Relaxed surfaces of Er6Si14Ir14CaSr (Pmm2)

Miller indices refer to the conventional cell with roughly a = 4.1 Å, b = 4.1 Å, c = 37.1 Å. A slab's termination, or an adsorbate's site, needn't be the most stable one. Unless it was free, the lattice is the bulk crystal's, which may come from another functional.

A (001) slab (2 Ca, 12 Er, 28 Ir, 28 Si and 2 Sr atoms), relaxed in r2SCAN with the first 56 atoms held:
72
Lattice="5.7449 0 0 0.021 5.7448 0 0 0 52.2008" pbc="T T F"
Si 2.872 0 12.431
Si 0.011 2.872 12.431
Ir 1.441 1.436 13.583
Ir 4.324 4.309 13.583
Ca 4.314 1.436 14.764
Ca 1.452 4.309 14.764
Si 1.441 1.436 15.994
Si 4.324 4.309 15.994
Ir 0 0 17.316
Ir 2.872 0 17.339
Ir 0.011 2.872 17.339
Ir 2.883 2.872 17.316
Si 4.314 1.436 18.531
Si 1.452 4.309 18.531
Er 1.441 1.436 19.774
Er 4.324 4.309 19.774
Si 4.314 1.436 20.936
Si 1.452 4.309 20.936
Ir 0 0 22.198
Ir 2.872 0 22.197
Ir 0.011 2.872 22.197
Ir 2.883 2.872 22.198
Si 1.441 1.436 23.472
Si 4.324 4.309 23.472
Er 4.314 1.436 24.654
Er 1.452 4.309 24.654
Si 1.441 1.436 25.859
Si 4.324 4.309 25.859
Ir 0 0 27.123
Ir 2.872 0 27.124
Ir 0.011 2.872 27.124
Ir 2.883 2.872 27.123
Si 4.314 1.436 28.386
Si 1.452 4.309 28.386
Er 1.441 1.436 29.581
Er 4.324 4.309 29.581
Si 4.314 1.436 30.778
Si 1.452 4.309 30.778
Ir 0 0 32.041
Ir 2.872 0 32.039
Ir 0.011 2.872 32.039
Ir 2.883 2.872 32.041
Si 1.441 1.436 33.304
Si 4.324 4.309 33.304
Er 4.314 1.436 34.511
Er 1.452 4.309 34.511
Si 1.441 1.436 35.692
Si 4.324 4.309 35.692
Ir 0 0 36.963
Ir 2.872 0 36.966
Ir 0.011 2.872 36.966
Ir 2.883 2.872 36.963
Si 4.314 1.436 38.229
Si 1.452 4.309 38.229
Er 1.441 1.436 39.39
Er 4.324 4.309 39.39
Sr 2.268 3.489 7.861
Ir 0.944 0.888 9.081
Ir 4.874 4.804 9.081
Si 2.949 0.111 9.951
Si 5.644 2.797 9.951
Er 0 0 11.479
Er 2.886 2.87 11.472
Si 4.314 1.436 40.649
Si 1.452 4.309 40.625
Ir 0.017 2.879 41.844
Ir 2.876 2.879 41.848
Ir 0.028 5.738 41.848
Ir 2.887 5.738 41.844
Si 1.441 1.436 43.121
Si 4.324 4.309 43.121
Sr 4.314 1.436 44.423

A (113) slab (4 Ca, 24 Er, 56 Ir, 56 Si and 4 Sr atoms), relaxed in r2SCAN with the first 54 atoms held:
144
Lattice="5.7449 0 0 -2.8409 37.7962 0 0 0 26.5978" pbc="T T F"
Ca 1.389 0.434 11.319
Er -1.463 25.721 11.34
Si 4.261 1.632 11.599
Ir -0.042 8 11.615
Ir 2.83 7.998 11.615
Si 4.272 14.352 11.628
Si 1.41 26.934 11.624
Si 2.851 33.379 11.658
Er 1.399 15.516 11.9
Er -0.021 34.486 11.917
Si 1.389 4.102 12.178
Si 4.272 16.681 12.173
Ir -0.032 23.033 12.185
Ir 2.841 23.031 12.185
Si -1.463 29.411 12.204
Si 2.851 35.631 12.185
Er 4.261 5.312 12.461
Sr 1.41 30.698 12.505
Si 1.389 6.443 12.726
Ir -0.042 12.795 12.738
Ir 2.83 12.796 12.738
Si 1.399 19.141 12.749
Ir -1.463 31.891 12.784
Er -1.473 20.316 13.024
Ir -0.053 2.614 13.304
Ir 2.82 2.592 13.299
Si 4.261 8.912 13.304
Si 1.399 21.466 13.293
Ir -0.032 27.766 13.294
Ir 2.841 27.782 13.297
Er 1.389 10.064 13.574
Si 4.261 11.237 13.848
Ir -1.463 36.426 13.846
Ir -0.042 17.583 13.859
Ir 2.83 17.582 13.859
Si -1.473 23.936 13.872
Er 1.399 25.066 14.137
Ca 1.41 37.576 14.116
Si 1.378 0.977 14.396
Ir -0.053 7.344 14.412
Ir 2.82 7.345 14.412
Si 1.389 13.697 14.424
Si -1.473 26.279 14.42
Si -0.032 32.724 14.454
Er 4.261 14.861 14.697
Er 2.841 33.831 14.714
Si 4.251 3.447 14.974
Si 1.389 16.026 14.97
Ir -0.042 22.376 14.982
Ir 2.83 22.379 14.982
Si 1.399 28.756 15
Si -0.032 34.976 14.982
Er 1.378 4.657 15.258
Sr -1.473 30.043 15.302
Si 4.266 10.21 7.709
Ir 0.062 28.94 7.8
Ir 2.787 28.933 7.799
Er 1.395 11.302 8.178
Si 4.267 12.466 8.338
Si -1.452 25.206 8.28
Ir 1.436 0.029 8.376
Ir -0.027 18.852 8.413
Ir 2.83 18.85 8.413
Ca 4.27 1.136 8.536
Er 1.413 26.518 8.563
Si -1.447 27.551 8.816
Ir -0.055 8.798 8.879
Ir 2.841 8.799 8.879
Si 1.397 15.058 8.885
Si 0.156 34.08 8.869
Si 1.368 2.22 8.951
Er 4.272 16.366 9.135
Si 1.435 30.094 9.341
Sr -1.443 31.381 9.254
Er 2.921 35.287 9.288
Si 4.258 4.807 9.449
Si 1.4 17.332 9.405
Ir -0.008 23.83 9.448
Ir 2.833 23.841 9.449
Si 0.013 36.317 9.358
Er 1.391 6.102 9.704
Si 4.266 7.152 9.842
Ir -0.044 13.483 9.886
Ir 2.836 13.481 9.888
Si -1.471 19.837 9.924
Ir 1.513 32.522 9.917
Er 1.403 20.961 10.075
Si -1.467 22.213 10.406
Ir -0.059 3.29 10.477
Ir 2.815 3.289 10.463
Si 1.393 9.556 10.536
Ir 2.859 28.43 10.518
Ir -0.02 28.454 10.521
Er 4.267 10.697 10.803
Ir 1.443 37.086 11.036
Si 1.395 11.944 11.051
Ir -0.047 18.271 11.123
Ir 2.847 18.272 11.123
Si 1.408 24.597 11.106
Si 4.253 5.781 15.493
Ir -0.038 12.107 15.475
Ir 2.814 12.105 15.474
Si 4.266 18.434 15.547
Ir 1.354 31.211 15.647
Er 1.393 19.681 15.795
Ir -0.064 1.93 16.07
Ir 2.802 1.958 16.073
Si -1.478 20.822 16.062
Ir -0.037 27.097 16.133
Ir 2.836 27.093 16.137
Si 1.383 8.159 16.193
Er 4.258 9.413 16.522
Si 1.387 10.538 16.672
Ir -0.04 16.895 16.711
Ir 2.824 16.896 16.71
Ir 1.349 35.755 16.693
Si 1.393 23.227 16.756
Er -1.477 24.284 16.885
Ir 2.826 6.529 17.15
Si 1.395 25.579 17.147
Ca -1.475 36.916 17.142
Si 4.228 0.287 17.238
Ir -0.074 6.54 17.15
Si 4.26 13.044 17.193
Si 2.811 31.986 17.329
Er -0.079 33.052 17.355
Er 1.389 14.01 17.462
Si 4.263 15.319 17.711
Ir -0.031 21.582 17.719
Ir 2.819 21.582 17.719
Si -1.478 28.171 17.663
Si 1.363 2.825 17.793
Si 2.753 34.249 17.753
Er 4.248 3.839 18.047
Ir -0.057 11.523 18.183
Ir 2.831 11.524 18.183
Si 1.368 5.167 18.325
Si 1.393 17.913 18.26
Ir -1.551 30.386 18.279
Er 4.265 19.077 18.418
Sr 1.371 29.259 18.364
Ir 2.856 1.402 18.773
Ir 5.617 1.397 18.774
Si 1.394 20.169 18.886

A (103) slab (3 Ca, 18 Er, 42 Ir, 42 Si and 3 Sr atoms), relaxed in r2SCAN with the first 40 atoms held:
108
Lattice="4.0548 0 0 0 38.7731 0 0 0 27.0027" pbc="T T F"
Ir 2.027 1.255 11.577
Er 0 14.155 11.57
Ir 2.027 27.059 11.563
Er 0 33.612 11.593
Er 2.027 8.839 11.95
Ir 0 21.803 11.963
Si 0 28.343 11.989
Er 0 3.566 12.344
Ir 2.027 16.489 12.344
Si 2.027 23.004 12.361
Ir 0 11.182 12.727
Si 0 17.689 12.742
Ca 2.027 36.943 12.698
Ir 0 30.761 12.791
Ir 2.027 5.865 13.107
Si 2.027 12.381 13.125
Si 2.027 25.288 13.119
Si 2.027 31.892 13.166
Ir 0 0.592 13.502
Si 0 7.075 13.508
Si 0 19.956 13.494
Ir 0 26.434 13.499
Si 2.027 1.745 13.884
Si 2.027 14.651 13.878
Ir 2.027 21.165 13.895
Si 2.027 34.088 13.895
Si 0 9.341 14.26
Ir 0 15.85 14.275
Sr 2.027 28.957 14.336
Ir 0 35.182 14.257
Si 2.027 4.028 14.641
Ir 2.027 10.542 14.659
Er 0 23.466 14.658
Ir 0 5.226 15.039
Si 0 37.47 15.017
Er 2.027 18.194 15.053
Er 0 12.874 15.432
Ir 2.027 25.778 15.425
Ir 2.027 38.747 15.44
Er 0 32.331 15.455
Ir 2.027 28.619 7.861
Si 0 29.766 8.038
Er 0 34.794 8.014
Er 2.027 10.465 8.317
Ir 0 23.326 8.345
Si 2.027 24.406 8.331
Er 0 5.249 8.67
Ir 2.027 17.933 8.717
Si 0 19.007 8.807
Ir 0 32.142 8.804
Ca 2.027 38.583 8.892
Ir 0 12.483 9.034
Si 2.027 13.583 9.022
Si 2.027 26.702 9.187
Si 2.027 33.185 9.245
Si 0 8.35 9.275
Ir 2.027 7.244 9.354
Si 0 21.325 9.584
Ir 0 27.825 9.658
Ir 0 2.087 9.804
Si 2.027 3.095 9.751
Si 2.027 15.938 9.944
Si 2.027 35.476 9.97
Ir 2.027 22.476 10.071
Ir 0 36.584 10.227
Si 0 10.586 10.422
Ir 0 17.093 10.449
Sr 2.027 30.303 10.428
Er 0 24.791 10.689
Si 2.027 5.341 10.794
Ir 2.027 11.778 10.836
Si 0 0.056 11.131
Er 2.027 19.497 11.096
Ir 0 6.523 11.186
Ir 0 20.502 15.812
Er 2.027 7.572 15.882
Si 0 26.983 15.877
Ir 2.027 15.216 16.195
Si 2.027 21.677 16.213
Er 0 2.253 16.324
Ca 2.027 35.529 16.545
Ir 0 9.946 16.554
Si 0 16.403 16.597
Ir 0 29.187 16.844
Ir 2.027 4.599 16.939
Si 2.027 11.143 16.964
Si 2.027 23.93 17.244
Ir 0 24.942 17.203
Si 2.027 30.355 17.15
Ir 0 38.006 17.313
Si 0 5.747 17.446
Ir 2.027 19.76 17.648
Si 0 18.664 17.694
Si 2.027 0.341 17.827
Si 2.027 32.649 17.842
Ir 0 14.485 18.024
Si 2.027 13.392 18.105
Ir 0 33.75 18.09
Er 0 21.792 18.314
Si 0 8.143 18.371
Ir 2.027 9.257 18.371
Sr 2.027 27.24 18.365
Si 2.027 2.654 18.662
Ir 0 3.727 18.662
Er 2.027 16.548 18.69
Si 0 36.008 18.801
Ir 2.027 37.098 19.018
Er 0 11.255 19.077

A (012) slab (3 Ca, 18 Er, 42 Ir, 42 Si and 3 Sr atoms), relaxed in r2SCAN with the first 39 atoms held:
108
Lattice="4.0697 0 0 0 37.6837 0 0 0 27.1648" pbc="T T F"
Si 2.035 7.416 11.545
Er 0 16.317 11.66
Si 2.035 25.203 11.778
Ir 2.035 33.959 11.924
Ir 0 23.968 12.05
Ir 2.035 4.928 12.093
Ir 2.035 13.92 12.188
Si 0 32.795 12.181
Si 0 12.687 12.46
Er 0 2.654 12.595
Er 2.035 21.568 12.579
Si 0 30.447 12.698
Si 0 10.336 12.978
Ir 2.035 29.215 12.97
Ir 2.035 0.38 13.096
Ir 0 19.166 13.108
Ir 2.035 9.174 13.234
Si 2.035 17.932 13.38
Er 0 26.815 13.498
Si 2.035 35.709 13.615
Sr 0 6.561 13.81
Si 2.035 15.6 13.894
Ir 0 34.418 13.899
Ir 2.035 24.404 14.03
Ir 0 14.359 14.167
Si 2.035 4.201 14.33
Si 0 23.171 14.301
Er 2.035 32.018 14.428
Er 2.035 11.989 14.69
Si 2.035 1.941 14.828
Si 0 20.835 14.816
Ir 0 29.65 14.95
Ir 2.035 19.603 15.088
Ir 0 9.594 15.217
Si 2.035 28.407 15.224
Ca 0 37.346 15.33
Si 2.035 8.288 15.505
Er 0 17.19 15.62
Si 2.035 26.075 15.738
Si 2.035 23.475 7.413
Er 0 15.147 7.886
Si 0 31.79 8.119
Ir 2.035 32.889 8.145
Ir 2.035 3.458 8.194
Si 0 11.973 8.211
Ir 0 23.059 8.175
Ir 2.035 13.072 8.357
Si 0 29.297 8.581
Er 2.035 20.673 8.695
Er 0 1.618 8.758
Si 0 9.421 8.83
Si 2.035 17.151 9.105
Ir 2.035 28.323 9.104
Ir 0 18.21 9.239
Ir 2.035 37.182 9.231
Sr 0 5.753 9.344
Ir 2.035 8.494 9.398
Er 0 25.838 9.475
Si 2.035 34.754 9.595
Ir 0 33.509 9.947
Si 2.035 14.784 9.964
Ir 2.035 23.508 10.103
Ir 0 13.565 10.247
Er 2.035 31.046 10.313
Si 2.035 3.366 10.407
Si 0 22.298 10.371
Er 2.035 11.141 10.579
Si 2.035 1.005 10.905
Si 0 19.935 10.858
Ir 0 28.72 11.031
Ir 2.035 18.738 11.131
Ir 0 8.718 11.263
Si 2.035 27.521 11.271
Ca 0 36.443 11.304
Ir 2.035 34.787 15.859
Ir 0 24.89 15.973
Ir 2.035 5.836 16.067
Ir 2.035 14.781 16.119
Si 0 33.651 16.127
Si 0 13.603 16.386
Er 0 3.605 16.51
Si 0 31.304 16.621
Er 2.035 22.56 16.667
Si 0 11.271 16.836
Ir 2.035 30.099 16.914
Ir 0 20.058 17.038
Ir 2.035 1.138 17.071
Ir 2.035 10.15 17.169
Si 2.035 18.865 17.417
Er 0 27.742 17.524
Si 2.035 36.416 17.743
Ir 0 35.294 17.793
Ir 2.035 25.298 17.905
Ir 0 15.31 17.978
Si 2.035 16.414 18.04
Sr 0 7.657 18.157
Si 2.035 5.063 18.251
Si 0 24.33 18.426
Er 2.035 32.952 18.396
Si 2.035 2.844 18.64
Er 2.035 13.024 18.745
Ir 2.035 20.753 18.825
Ir 0 30.597 18.827
Si 0 21.841 18.87
Ca 0 0.563 19.069
Ir 0 10.895 19.081
Si 2.035 30.138 19.57
Si 2.035 10.171 19.748

A (001) slab (1 Ca, 6 Er, 14 Ir, 14 Si and 1 Sr atoms), relaxed in r2SCAN with the first 27 atoms held:
36
Lattice="4.0548 0 0 0 4.0697 0 0 0 50.8789" pbc="T T F"
Si 2.027 2.035 12.431
Ir 0 2.035 13.583
Ca 2.027 0 14.764
Si 0 2.035 15.994
Ir 0 0 17.316
Ir 2.027 2.035 17.339
Si 2.027 0 18.531
Er 0 2.035 19.774
Si 2.027 0 20.936
Ir 0 0 22.198
Ir 2.027 2.035 22.197
Si 0 2.035 23.472
Er 2.027 0 24.654
Si 0 2.035 25.859
Ir 0 0 27.123
Ir 2.027 2.035 27.124
Si 2.027 0 28.386
Er 0 2.035 29.581
Si 2.027 0 30.778
Ir 0 0 32.041
Ir 2.027 2.035 32.039
Si 0 2.035 33.304
Er 2.027 0 34.511
Si 0 2.035 35.692
Ir 0 0 36.963
Ir 2.027 2.035 36.966
Si 2.027 0 38.229
Sr 2.027 0 7.67
Ir 0 2.035 9.006
Si 2.027 2.035 10.121
Er 0 0 11.256
Er 0 2.035 39.381
Si 2.027 0 40.627
Ir 0 0 41.816
Ir 2.027 2.035 41.811
Si 0 2.035 43.019

A (113) slab (4 Ca, 24 Er, 56 Ir, 56 Si and 4 Sr atoms), relaxed in r2SCAN with the first 71 atoms held:
144
Lattice="5.7449 0 0 -2.8409 37.7962 0 0 0 29.3916" pbc="T T F"
Ir 4.282 0.594 12.165
Si 1.42 13.202 12.167
Ir -0.011 19.547 12.178
Ir 2.862 19.548 12.179
Si 1.431 25.9 12.191
Ca 1.41 1.744 12.435
Er -1.441 27.031 12.456
Si 4.282 2.941 12.715
Ir -0.021 9.31 12.731
Ir 2.851 9.308 12.731
Si 4.293 15.662 12.744
Si 1.431 28.244 12.74
Si 2.872 34.688 12.774
Er 1.42 16.825 13.016
Er 0 35.796 13.033
Si 1.41 5.412 13.294
Si 4.293 17.991 13.289
Ir -0.011 24.343 13.301
Ir 2.862 24.341 13.301
Si -1.441 30.72 13.32
Si 2.872 36.941 13.301
Er 4.282 6.622 13.577
Sr 1.431 32.007 13.621
Si 1.41 7.753 13.842
Ir -0.021 14.105 13.854
Ir 2.851 14.106 13.854
Si 1.42 20.45 13.865
Ir -1.441 33.201 13.9
Er -1.452 21.626 14.14
Ir -0.032 3.924 14.42
Ir 2.841 3.901 14.415
Si 4.282 10.222 14.42
Si 1.42 22.776 14.409
Ir -0.011 29.075 14.409
Ir 2.862 29.091 14.413
Er 1.41 11.374 14.69
Si 4.282 12.547 14.964
Ir -0.021 18.893 14.975
Ir 2.851 18.892 14.975
Si -1.452 25.245 14.988
Ir -1.441 37.736 14.962
Ca 4.272 1.089 15.231
Er 1.42 26.376 15.252
Si 1.399 2.287 15.512
Ir -0.032 8.653 15.528
Ir 2.841 8.655 15.528
Si 1.41 15.007 15.54
Si -1.452 27.589 15.536
Si -0.011 34.033 15.57
Er 4.282 16.171 15.813
Er 2.862 35.141 15.83
Si 4.272 4.757 16.09
Si 1.41 17.336 16.086
Ir -0.021 23.686 16.098
Ir 2.851 23.688 16.098
Si 1.42 30.065 16.116
Si -0.011 36.286 16.098
Er 1.399 5.967 16.374
Sr -1.452 31.352 16.418
Si 4.272 7.098 16.639
Ir -0.032 13.451 16.651
Ir 2.841 13.45 16.651
Si -1.463 19.795 16.662
Ir 1.42 32.546 16.697
Er 1.41 20.971 16.937
Ir -0.042 3.247 17.212
Ir 2.83 3.269 17.217
Si 1.399 9.567 17.217
Si -1.463 22.121 17.206
Ir -0.021 28.437 17.21
Ir 2.851 28.42 17.206
Si 1.406 6.751 7.737
Er 4.282 7.819 8.165
Si 1.415 9.019 8.268
Ir -0.027 15.389 8.403
Ir 2.867 15.387 8.401
Ir -0.023 5.343 8.894
Ir 2.815 5.333 8.9
Si 4.286 11.576 8.883
Er 1.418 12.885 9.126
Si 4.292 13.856 9.376
Ca 4.26 2.473 9.47
Ir -0.02 20.191 9.496
Ir 2.869 20.191 9.496
Ir 1.428 1.292 9.63
Si 1.381 3.642 9.86
Ir -0.021 9.995 9.874
Ir 2.848 9.997 9.876
Si 1.421 16.335 9.926
Er 4.294 17.537 10.013
Si 0.2 35.325 9.973
Si 1.425 18.666 10.449
Er 2.971 36.582 10.385
Si 4.271 6.051 10.544
Sr -1.411 32.611 10.478
Si 0.078 37.578 10.459
Er 1.407 7.263 10.739
Si 1.458 31.297 10.651
Si 4.285 8.458 11.041
Si -1.448 21.146 11.041
Ir 1.559 33.776 11.049
Ir -0.013 14.785 11.111
Ir 2.852 14.786 11.112
Er 1.425 22.11 11.287
Ir -0.03 4.541 11.635
Ir 2.827 4.529 11.627
Si 1.414 10.876 11.594
Si -1.445 23.386 11.695
Ir -0.027 29.808 11.694
Ir 2.922 29.784 11.688
Er 4.291 12.044 11.869
Er 4.274 10.536 17.465
Si 1.404 11.874 17.679
Si 1.413 24.608 17.749
Ir -0.017 18.247 17.818
Ir 2.837 18.248 17.817
Ir 1.34 37.137 17.808
Ca 1.363 0.479 18.095
Er -1.457 25.748 18.134
Si 4.252 1.713 18.197
Ir -0.027 8.032 18.196
Ir 2.824 8.031 18.194
Si 4.277 14.442 18.228
Si 1.409 26.926 18.305
Er 1.407 15.568 18.409
Si 2.812 33.334 18.432
Er -0.085 34.329 18.471
Si 4.281 16.651 18.752
Ir -0.027 23.077 18.841
Ir 2.849 23.076 18.841
Si 2.726 35.614 18.873
Si -1.458 29.314 18.997
Ir -1.533 31.721 19.31
Si 1.409 19.207 19.423
Sr 1.396 30.635 19.654
Er -1.464 20.492 19.77
Si 1.41 21.47 19.972
Ir -0.043 27.595 19.96
Ir 2.864 27.601 19.954
Si -1.463 23.915 20.634
Er 1.411 24.929 20.819
Si -1.466 26.243 21.181
Ir -0.01 22.38 21.547
Ir 2.829 22.379 21.548

A (112) slab (4 Ca, 24 Er, 56 Ir, 56 Si and 4 Sr atoms), relaxed in r2SCAN with the first 54 atoms held:
144
Lattice="5.7449 0 0 0.021 37.2465 0 0 0 26.6619" pbc="T T F"
Si 4.293 6.488 11.301
Si 2.872 35.2 11.422
Er 1.42 7.716 11.493
Si 1.431 26.393 11.501
Er 5.745 36.324 11.598
Si 4.293 8.864 11.672
Er 4.303 27.541 11.68
Si 2.851 0.24 11.779
Si 1.431 28.771 11.872
Ir 2.862 20.058 11.966
Ir 5.734 20.057 11.966
Si 1.42 11.37 12.063
Er 4.293 12.538 12.246
Si 4.303 31.285 12.265
Si 1.42 13.729 12.431
Ir 2.851 5.089 12.536
Ir 5.724 5.067 12.533
Sr 1.431 32.591 12.469
Ir 2.862 24.922 12.725
Ir 5.734 24.924 12.725
Ir 4.303 33.801 12.658
Si 4.293 16.225 12.821
Er 1.42 17.406 13.005
Si 4.293 18.589 13.19
Ir 2.851 9.889 13.286
Ir 5.724 9.891 13.286
Ir 4.282 1.157 13.376
Ir 2.862 29.742 13.478
Ir 5.734 29.726 13.475
Ca 1.41 2.324 13.558
Si 1.42 21.084 13.58
Si 4.282 3.539 13.748
Er 4.293 22.277 13.766
Si 1.42 23.444 13.948
Ir 2.851 14.757 14.046
Ir 5.724 14.756 14.045
Si 1.41 6.045 14.139
Er 4.282 7.273 14.331
Si 4.293 25.95 14.339
Si 5.734 34.757 14.261
Er 2.862 35.881 14.436
Si 1.41 8.421 14.51
Er 1.42 27.098 14.518
Si 5.734 37.043 14.617
Si 4.293 28.328 14.711
Ir 2.851 19.614 14.804
Ir 5.724 19.615 14.804
Si 4.282 10.927 14.901
Er 1.41 12.095 15.084
Si 1.42 30.841 15.103
Si 4.282 13.286 15.269
Sr 4.293 32.147 15.307
Ir 2.841 4.624 15.371
Ir 5.713 4.646 15.374
Ir 4.348 2.114 7.812
Ca 1.439 3.23 7.887
Si 1.43 21.945 7.91
Ir 2.836 30.448 7.926
Ir 0.062 30.452 7.929
Si 4.274 4.341 8.22
Er 4.304 23.086 8.293
Si 1.433 24.247 8.347
Ir 2.864 15.616 8.512
Ir 5.72 15.618 8.513
Si 1.42 7 8.563
Si 0.186 35.667 8.582
Si 4.309 26.838 8.678
Er 1.437 28.127 8.835
Si 0.025 0.687 8.906
Er 4.301 8.119 8.853
Si 1.42 9.249 8.924
Er 2.947 36.908 8.912
Si 4.32 29.142 9.094
Ir 2.854 20.626 9.175
Ir 5.746 20.628 9.174
Sr 4.33 33.019 9.18
Si 4.292 11.863 9.274
Si 1.459 31.734 9.338
Er 1.421 13.181 9.435
Ir 5.717 5.522 9.647
Si 4.293 14.174 9.607
Ir 2.852 5.524 9.661
Ir 1.548 34.205 9.748
Ir 2.86 25.374 9.837
Ir 5.749 25.369 9.837
Si 1.421 16.687 9.958
Er 4.297 17.885 9.975
Si 1.426 19.081 10.279
Ir 2.863 10.37 10.409
Ir 5.722 10.374 10.409
Ir 1.451 1.597 10.515
Ca 4.316 2.742 10.719
Ir 2.877 30.205 10.675
Ir 5.751 30.227 10.676
Si 4.3 21.513 10.765
Si 1.426 3.985 10.895
Er 1.425 22.686 10.944
Si 4.3 23.928 11.11
Ir 2.852 15.226 11.262
Ir 5.732 15.225 11.262
Ir 2.859 24.454 15.508
Ir 5.726 24.454 15.508
Ir 1.373 33.343 15.571
Si 1.414 15.736 15.663
Er 4.287 16.985 15.832
Si 1.415 18.158 15.999
Ir 2.841 9.443 16.068
Ir 5.719 9.436 16.068
Ir 1.353 0.708 16.262
Ir 2.855 29.276 16.359
Ir 5.732 29.278 16.354
Si 4.289 20.595 16.491
Ca 4.273 1.908 16.632
Si 1.392 3.073 16.656
Er 1.417 21.822 16.771
Si 4.291 22.987 16.812
Ir 2.853 14.291 16.94
Ir 5.715 14.292 16.939
Si 4.269 5.646 16.986
Er 5.692 35.307 17.127
Si 1.42 25.526 17.159
Si 2.834 34.246 17.186
Er 4.291 26.491 17.346
Er 1.407 6.817 17.415
Si 4.276 8.005 17.364
Si 2.776 36.537 17.435
Si 1.416 27.856 17.532
Ir 2.856 19.044 17.593
Ir 5.719 19.042 17.593
Si 1.407 10.49 17.739
Si 4.291 30.453 17.802
Er 4.281 11.474 17.897
Si 1.411 12.799 18.038
Ir 0.015 4.313 18.092
Ir 2.779 4.31 18.092
Ir 4.217 32.714 18.244
Ir 2.848 24.075 18.255
Ir 5.736 24.075 18.255
Si 4.285 15.412 18.432
Sr 1.393 31.595 18.419
Er 1.415 16.589 18.487
Ir 2.832 9.041 18.832
Ir 5.726 9.04 18.829
Si 4.286 17.72 18.843

A (112) slab (4 Ca, 24 Er, 56 Ir, 56 Si and 4 Sr atoms), relaxed in r2SCAN with the first 54 atoms held:
144
Lattice="5.7449 0 0 0.021 37.2465 0 0 0 26.6567" pbc="T T F"
Ir 2.851 14.757 11.298
Ir 5.724 14.756 11.298
Si 1.41 6.045 11.392
Si 5.734 34.757 11.513
Er 4.282 7.273 11.583
Si 4.293 25.95 11.592
Er 2.862 35.881 11.688
Si 1.41 8.421 11.763
Er 1.42 27.098 11.771
Si 5.734 37.043 11.87
Si 4.293 28.328 11.963
Ir 2.851 19.614 12.056
Ir 5.724 19.615 12.056
Si 4.282 10.927 12.154
Er 1.41 12.095 12.336
Si 1.42 30.841 12.355
Si 4.282 13.286 12.522
Ir 2.841 4.624 12.623
Ir 5.713 4.646 12.627
Sr 4.293 32.147 12.559
Ir 1.42 33.358 12.748
Ir 2.851 24.481 12.816
Ir 5.724 24.479 12.816
Si 1.41 15.782 12.912
Er 4.282 16.963 13.096
Si 1.41 18.146 13.281
Ir 2.841 9.447 13.376
Ir 5.713 9.446 13.376
Ir 1.399 0.714 13.467
Ca 4.272 1.881 13.649
Ir 2.851 29.283 13.566
Ir 5.724 29.299 13.568
Si 4.282 20.641 13.67
Si 1.399 3.096 13.838
Er 1.41 21.834 13.856
Si 4.282 23.001 14.039
Ir 2.841 14.313 14.136
Ir 5.713 14.314 14.136
Si 4.272 5.602 14.23
Er 1.399 6.83 14.421
Si 1.41 25.507 14.43
Si 2.851 34.314 14.351
Er 5.724 35.438 14.526
Si 4.272 7.978 14.601
Er 4.282 26.655 14.609
Si 2.851 36.6 14.708
Si 1.41 27.885 14.801
Ir 2.841 19.172 14.894
Ir 5.713 19.17 14.894
Si 1.399 10.484 14.992
Er 4.272 11.652 15.174
Si 4.282 30.398 15.193
Si 1.399 12.843 15.36
Sr 1.41 31.704 15.397
Ir 2.859 10.315 7.845
Ir 5.705 10.314 7.846
Ir 1.469 1.703 7.918
Ca 4.298 2.822 7.964
Si 4.292 21.504 8.002
Ir 2.924 30.016 8.022
Ir 5.695 30.013 8.019
Si 1.393 3.937 8.308
Er 1.422 22.643 8.38
Si 4.295 23.804 8.439
Si 4.28 6.54 8.559
Ir 2.858 15.191 8.581
Ir 5.717 15.193 8.581
Er 1.409 7.908 8.726
Si 3.048 35.245 8.671
Si 1.426 26.399 8.772
Si 4.281 8.86 8.936
Er 4.299 27.687 8.926
Si 2.898 0.268 8.998
Er 0.071 36.488 9.006
Si 1.436 28.702 9.184
Si 1.41 11.381 9.292
Er 4.286 12.571 9.31
Ir 2.863 20.185 9.265
Ir 5.717 20.182 9.265
Sr 1.445 32.586 9.264
Si 4.32 31.298 9.434
Si 1.414 13.737 9.648
Ir 2.838 5.118 9.733
Ir 5.713 5.124 9.745
Ir 4.403 33.775 9.84
Ir 2.865 24.927 9.927
Ir 5.722 24.932 9.927
Er 1.414 17.438 10.036
Si 4.287 16.251 10.052
Si 4.288 18.64 10.371
Ir 4.328 1.179 10.602
Ir 2.841 9.92 10.595
Ir 5.723 9.919 10.595
Ca 1.44 2.312 10.808
Ir 2.867 29.787 10.766
Ir 5.738 29.765 10.766
Si 1.417 21.069 10.855
Si 4.29 3.578 10.962
Er 4.288 22.244 11.035
Si 1.418 23.485 11.201
Ir 5.695 4.144 15.419
Ir 2.83 4.17 15.42
Ir 2.843 24.012 15.598
Ir 5.721 24.011 15.598
Si 4.275 15.324 15.738
Ir 4.237 32.901 15.658
Er 1.405 16.56 15.938
Si 4.277 17.727 16.092
Ir 2.828 8.979 16.247
Ir 5.712 8.984 16.248
Ir 4.206 0.26 16.36
Ir 2.848 28.836 16.445
Ir 5.716 28.834 16.45
Si 1.406 20.161 16.578
Ca 1.383 1.449 16.711
Si 4.248 2.627 16.753
Er 4.278 21.385 16.86
Si 1.408 22.55 16.903
Si 1.385 5.222 17.016
Ir 2.828 13.888 17.023
Ir 5.718 13.888 17.024
Si 4.283 25.084 17.248
Er 2.804 34.861 17.22
Er 4.268 6.212 17.285
Si 5.693 33.8 17.276
Si 1.394 7.521 17.436
Er 1.408 26.05 17.435
Si 5.633 36.091 17.532
Si 4.278 27.414 17.62
Si 4.269 10.108 17.728
Ir 2.835 18.614 17.687
Ir 5.718 18.616 17.686
Er 1.399 11.241 17.8
Si 1.407 30.01 17.894
Si 4.272 12.351 18.049
Ir 2.85 3.875 18.154
Ir 5.661 3.875 18.153
Ir 2.854 23.636 18.347
Ir 5.708 23.636 18.347
Ir 1.331 32.271 18.337
Si 1.402 14.997 18.535
Sr 4.253 31.151 18.508
Er 4.277 16.17 18.583
Si 1.402 17.296 18.947
